Relaxed structures from a DFT study of these cases:
- Sn in place of one Si atom in the top plane of the Si-terminated CoSi2(111) surface
- Sn in place of one Si atom 1.5 Å below the Si-terminated CoSi2(111) surface
- Sn in place of one Si atom 4.5 Å below the Si-terminated CoSi2(111) surface
- Sn in place of one Si atom 6.1 Å below the Si-terminated CoSi2(111) surface

They can include metastable forms, forms that only their symmetry keeps from distorting, and reference structures, such as a clean host or a free molecule. Many lattices were held, and may come from another functional. Learned potentials proposed many of the starting structures, and made any amorphous part.

A slab (16 Co, 31 Si and 1 Sn atoms), relaxed in rev-vdW-DF2 with the first 12 atoms held:
48
Lattice="7.5604 0 0 -3.7802 6.5475 0 0 0 24.3" pbc="T T F"
Si 0 2.183 5.5
Si 3.78 2.183 5.5
Si -1.89 5.456 5.5
Si 1.89 5.456 5.5
Co 1.89 1.091 6.272
Co 5.67 1.091 6.272
Co 0 4.365 6.272
Co 3.78 4.365 6.272
Si 0 0 7.043
Si 3.78 0 7.043
Si -1.89 3.274 7.043
Si 1.89 3.274 7.043
Si 1.892 1.09 8.565
Si 5.669 1.09 8.565
Si 0 4.367 8.565
Si 3.78 4.365 8.566
Co 0 0 9.366
Co 3.78 0 9.354
Co -1.889 3.273 9.366
Co 1.89 3.273 9.366
Si 0 2.182 10.127
Si 3.78 2.18 10.127
Si -1.888 5.457 10.127
Si 1.888 5.457 10.127
Si 0 0.002 11.679
Si 3.78 -0.001 11.658
Si -1.888 3.272 11.679
Si 1.888 3.272 11.679
Co 0 2.182 12.448
Co 3.78 2.179 12.44
Co -1.887 5.457 12.44
Co 1.888 5.457 12.44
Si 1.892 1.09 13.237
Si 5.669 1.09 13.237
Si 0 4.366 13.237
Si 3.78 4.365 13.227
Si -0.001 2.182 14.751
Si 3.78 2.171 14.753
Si -1.881 5.461 14.753
Si 1.88 5.462 14.753
Co 1.861 1.107 15.546
Co 5.698 1.107 15.546
Co -0.001 4.332 15.546
Co 3.78 4.365 15.521
Si 1.914 3.287 16.197
Si 5.646 3.287 16.197
Si 3.78 6.519 16.197
Sn 3.78 -0.001 16.848

A slab (16 Co, 31 Si and 1 Sn atoms), relaxed in rev-vdW-DF2 with the first 12 atoms held:
48
Lattice="7.5604 0 0 -3.7802 6.5475 0 0 0 24.3" pbc="T T F"
Si 0 2.183 5.5
Si 3.78 2.183 5.5
Si -1.89 5.456 5.5
Si 1.89 5.456 5.5
Co 1.89 1.091 6.272
Co 5.67 1.091 6.272
Co 0 4.365 6.272
Co 3.78 4.365 6.272
Si 0 0 7.043
Si 3.78 0 7.043
Si -1.89 3.274 7.043
Si 1.89 3.274 7.043
Si 1.89 1.096 8.567
Si 5.67 1.091 8.564
Si 0.004 4.363 8.567
Si 3.776 4.363 8.567
Co 3.786 0.003 9.357
Co 7.555 0.003 9.357
Co 1.89 3.274 9.371
Co 5.67 3.268 9.357
Si -0.004 2.18 10.138
Si 3.785 2.18 10.138
Si -1.89 5.456 10.077
Si 1.89 5.462 10.138
Si 3.79 0.005 11.675
Si 7.552 0.005 11.675
Si 1.891 3.274 11.669
Si 5.671 3.263 11.675
Co -1.889 5.456 12.339
Co -0.002 2.18 12.461
Co 3.784 2.18 12.462
Co 1.891 5.46 12.461
Si 1.891 1.154 13.245
Si 0.055 4.333 13.244
Si 3.726 4.333 13.245
Si 5.671 1.091 13.255
Si 0.001 2.182 14.795
Si 3.781 2.182 14.796
Sn -1.889 5.456 14.804
Si 1.891 5.456 14.795
Co 5.671 1.091 15.556
Co 1.891 1.185 15.67
Co 0.082 4.317 15.67
Co 3.7 4.318 15.67
Si 3.848 0.038 16.371
Si 7.494 0.039 16.371
Si 5.671 3.195 16.371
Si 1.891 3.274 16.425

A slab (16 Co, 31 Si and 1 Sn atoms), relaxed in rev-vdW-DF2 with the first 12 atoms held:
48
Lattice="7.5604 0 0 -3.7802 6.5475 0 0 0 24.3" pbc="T T F"
Si 0 2.183 5.5
Si 3.78 2.183 5.5
Si -1.89 5.456 5.5
Si 1.89 5.456 5.5
Co 1.89 1.091 6.272
Co 5.67 1.091 6.272
Co 0 4.365 6.272
Co 3.78 4.365 6.272
Si 0 0 7.043
Si 3.78 0 7.043
Si -1.89 3.274 7.043
Si 1.89 3.274 7.043
Si 1.89 1.082 8.554
Si 5.67 1.091 8.567
Si -0.008 4.369 8.554
Si 3.788 4.369 8.554
Co 1.89 3.274 9.341
Co -1.89 3.297 9.382
Co -3.76 6.536 9.382
Co -0.021 6.536 9.382
Si -0.003 2.181 10.094
Si 3.783 2.181 10.094
Si 1.89 5.46 10.094
Si -1.891 5.456 10.237
Si 1.89 3.274 11.649
Si -1.89 3.298 11.693
Si -3.76 6.536 11.692
Si -0.021 6.535 11.692
Co 0.021 2.195 12.39
Co 3.759 2.195 12.389
Co 1.89 5.432 12.389
Co -1.89 5.456 12.623
Si 5.67 1.091 13.099
Si 1.89 1.102 13.218
Si 0.009 4.359 13.218
Si 3.771 4.359 13.218
Si 0.027 2.198 14.682
Si 3.754 2.198 14.682
Si 1.89 5.425 14.682
Co 5.671 1.091 15.362
Co 1.89 1.057 15.521
Co -0.03 4.382 15.521
Co 3.81 4.382 15.521
Si 3.865 0.049 16.042
Si 7.476 0.048 16.041
Si 5.67 3.176 16.041
Si 1.89 3.274 16.127
Sn -1.889 5.456 17.631

A slab (16 Co, 31 Si and 1 Sn atoms), relaxed in rev-vdW-DF2 with the first 12 atoms held:
48
Lattice="7.5604 0 0 -3.7802 6.5475 0 0 0 24.3" pbc="T T F"
Si 0 2.183 5.5
Si 3.78 2.183 5.5
Si -1.89 5.456 5.5
Si 1.89 5.456 5.5
Co 1.89 1.091 6.272
Co 5.67 1.091 6.272
Co 0 4.365 6.272
Co 3.78 4.365 6.272
Si 0 0 7.043
Si 3.78 0 7.043
Si -1.89 3.274 7.043
Si 1.89 3.274 7.043
Si 1.897 1.095 8.567
Si 5.663 1.095 8.567
Si 0 4.365 8.563
Si 3.78 4.357 8.567
Co 0 0 9.294
Co 3.78 0.009 9.382
Co 1.898 3.269 9.382
Co 5.663 3.269 9.381
Si 0 2.239 10.139
Si -1.841 5.428 10.139
Si 1.841 5.428 10.139
Si 3.78 2.183 10.163
Sn 0 0 11.74
Si 3.78 0.003 11.709
Si 1.893 3.272 11.709
Si 5.668 3.273 11.709
Co 3.78 2.183 12.48
Co 0 2.299 12.57
Co -1.789 5.398 12.57
Co 1.789 5.398 12.57
Si 1.942 1.121 13.361
Si 5.619 1.121 13.361
Si 3.781 4.306 13.361
Si 0 4.365 13.453
Si 0.001 2.195 14.885
Si 3.781 2.182 14.86
Si -1.878 5.449 14.885
Si 1.88 5.45 14.884
Co 1.893 1.092 15.643
Co 5.669 1.092 15.643
Co 3.781 4.362 15.643
Co 0.001 4.365 15.748
Si 0.001 -0.001 16.332
Si 3.781 0.015 16.372
Si 1.904 3.266 16.372
Si 5.657 3.266 16.372

A slab (16 Co, 31 Si and 1 Sn atoms), relaxed in rev-vdW-DF2 with the first 12 atoms held:
48
Lattice="7.5604 0 0 -3.7802 6.5475 0 0 0 24.3" pbc="T T F"
Si 0 2.183 5.5
Si 3.78 2.183 5.5
Si -1.89 5.456 5.5
Si 1.89 5.456 5.5
Co 1.89 1.091 6.272
Co 5.67 1.091 6.272
Co 0 4.365 6.272
Co 3.78 4.365 6.272
Si 0 0 7.043
Si 3.78 0 7.043
Si -1.89 3.274 7.043
Si 1.89 3.274 7.043
Si 1.891 1.091 8.527
Si 5.67 1.147 8.553
Si -0.048 4.337 8.553
Si 3.828 4.337 8.553
Co 3.693 0.05 9.364
Co 0.087 0.05 9.364
Co 1.89 3.174 9.364
Co -1.891 3.274 9.426
Si -0.004 2.185 10.203
Si 3.783 2.185 10.203
Si -1.89 5.452 10.203
Sn 1.89 5.456 10.208
Si 5.669 3.274 11.745
Si 0.046 0.027 11.792
Si 3.732 0.027 11.792
Si 1.889 3.219 11.792
Co -0.013 2.19 12.53
Co 3.791 2.19 12.53
Co -1.891 5.443 12.53
Co 1.889 5.456 12.662
Si 1.889 1.091 13.334
Si 5.669 1.103 13.354
Si -0.011 4.36 13.354
Si 3.789 4.36 13.354
Si -0.009 2.186 14.861
Si 3.786 2.187 14.862
Si -1.892 5.447 14.862
Si 1.888 5.456 14.926
Co 1.888 1.091 15.621
Co 5.668 1.098 15.662
Co -0.008 4.361 15.662
Co 3.784 4.361 15.662
Si 0.007 0.005 16.336
Si 3.769 0.005 16.336
Si 1.888 3.263 16.335
Si 5.669 3.273 16.353
